Relaxed structures: I-42d CaGeN2(001) on I41/a CaZnF4(001)

1 cell of CaGeN2(001) on 1 of CaZnF4(001), with [100] along [100]; the film is strained by −3.6% and −3.6% in the plane and +7.6% along its normal. The learned potential PET-MAD placed the film on the substrate, for up to three pairs of terminations. DFT then relaxed up to 6 Å on each side of the interface, with the rest of the substrate held and the rest of the film rigid, and the same atoms of each slab alone.

The interface (18 Ca, 28 F, 11 Ge, 22 N and 7 Zn atoms), relaxed in r2SCAN+rVV10:
86
Lattice="5.2394 0 0 0 5.2394 0 0 0 53.76" pbc="T T F"
F 1.107 1.304 6.849
F 4.13 3.938 6.85
Zn 5.238 0.001 7.656
Ca 2.618 2.621 7.858
F 3.884 0.942 8.699
F 1.35 4.298 8.701
F 1.386 1.712 9.609
F 3.85 3.537 9.608
Ca 2.618 0.003 10.513
Zn 5.237 2.623 10.569
F 4.291 1.244 11.52
F 0.95 3.996 11.519
F 1.665 1.271 12.285
F 3.575 3.968 12.285
Ca 0 0 13.284
Zn 2.62 2.62 13.284
F 3.968 1.665 14.282
F 1.271 3.575 14.282
F 1.271 0.955 15.015
F 3.968 4.285 15.015
Zn 2.62 0 16.014
Ca 0 2.62 16.014
F 3.575 1.348 17.012
F 1.665 3.891 17.012
F 0.955 1.348 17.746
F 4.285 3.891 17.746
Zn 0 0 18.744
Ca 2.62 2.62 18.744
F 3.891 0.955 19.742
F 1.348 4.285 19.742
F 1.361 1.664 20.53
F 3.87 3.576 20.488
Zn 5.237 2.646 21.472
Ca 2.633 5.237 21.498
F 0.923 4.076 22.346
F 4.296 1.258 22.454
F 3.701 3.815 23.273
F 1.683 1.384 23.363
Ca 0.01 0.018 24.068
Zn 2.931 2.428 24.488
F 1.73 4.076 24.92
N 3.869 1.265 25.698
Ca 2.36 4.782 26.888
F 1.14 2.831 26.977
Ge 4.702 1.903 27.156
N 0.419 0.611 28.06
N 3.835 3.236 28.061
Ge 4.735 4.564 29.011
Ca 2.019 2.08 29.054
N 3.355 0.268 29.84
N 0.699 3.712 30.113
Ca 4.666 1.964 30.921
Ge 2.093 4.638 30.895
N 1.216 0.726 31.838
N 3.016 3.343 31.851
Ge 2.119 2.019 32.79
Ca 4.74 4.638 32.792
N 3.427 1.12 33.742
N 0.812 2.917 33.742
Ge 4.739 2.019 34.692
Ca 2.119 4.638 34.693
N 0.399 0.707 35.641
N 3.839 3.332 35.639
Ca 2.12 2.018 36.593
Ge 4.739 4.638 36.591
N 3.431 0.297 37.543
N 0.808 3.74 37.543
Ca 4.739 2.019 38.493
Ge 2.12 4.638 38.493
N 1.219 0.712 39.44
N 3.019 3.327 39.442
Ge 2.119 2.019 40.392
Ca 4.74 4.638 40.394
N 3.448 1.119 41.309
N 0.818 2.914 41.368
Ge 4.733 2.004 42.301
Ca 2.135 4.66 42.278
N 0.39 0.671 43.231
N 3.829 3.302 43.266
Ge 4.705 4.627 44.201
Ca 2.025 2.101 44.289
N 3.409 0.276 45.147
N 0.735 3.793 45.288
Ge 1.849 5.059 46.018
Ca 4.612 2.021 46.471
N 1.424 1.292 46.834

The strained slab of I-42d CaGeN2(001) alone (11 Ca, 11 Ge and 22 N atoms), relaxed in r2SCAN+rVV10:
44
Lattice="5.2394 0 0 0 5.2394 0 0 0 33.6" pbc="T T F"
N 2.84 1.302 6.605
Ca 2.109 4.494 6.952
Ge 4.322 1.745 7.398
N 0.354 0.629 8.121
N 3.854 3.305 8.263
Ca 2.042 1.91 9.117
Ge 4.753 4.6 9.203
N 0.843 3.715 10.13
N 3.475 0.29 10.177
Ca 4.722 2.03 11.127
Ge 2.14 4.626 11.095
N 1.221 0.71 12.021
N 3.026 3.342 12.086
Ge 2.12 2.013 12.996
Ca 4.74 4.633 12.999
N 3.428 1.115 13.948
N 0.812 2.911 13.948
Ge 4.74 2.013 14.899
Ca 2.12 4.633 14.899
N 0.4 0.702 15.847
N 3.84 3.326 15.846
Ca 2.121 2.013 16.799
Ge 4.739 4.633 16.797
N 3.432 0.292 17.749
N 0.808 3.734 17.749
Ca 4.739 2.013 18.7
Ge 2.12 4.633 18.699
N 1.22 0.706 19.647
N 3.02 3.321 19.648
Ge 2.12 2.013 20.598
Ca 4.74 4.633 20.6
N 3.449 1.114 21.515
N 0.819 2.908 21.574
Ge 4.733 1.998 22.508
Ca 2.135 4.654 22.484
N 0.39 0.665 23.437
N 3.829 3.296 23.472
Ge 4.705 4.621 24.408
Ca 2.025 2.095 24.495
N 3.41 0.27 25.354
N 0.736 3.787 25.494
Ge 1.85 5.053 26.224
Ca 4.613 2.015 26.677
N 1.424 1.286 27.04
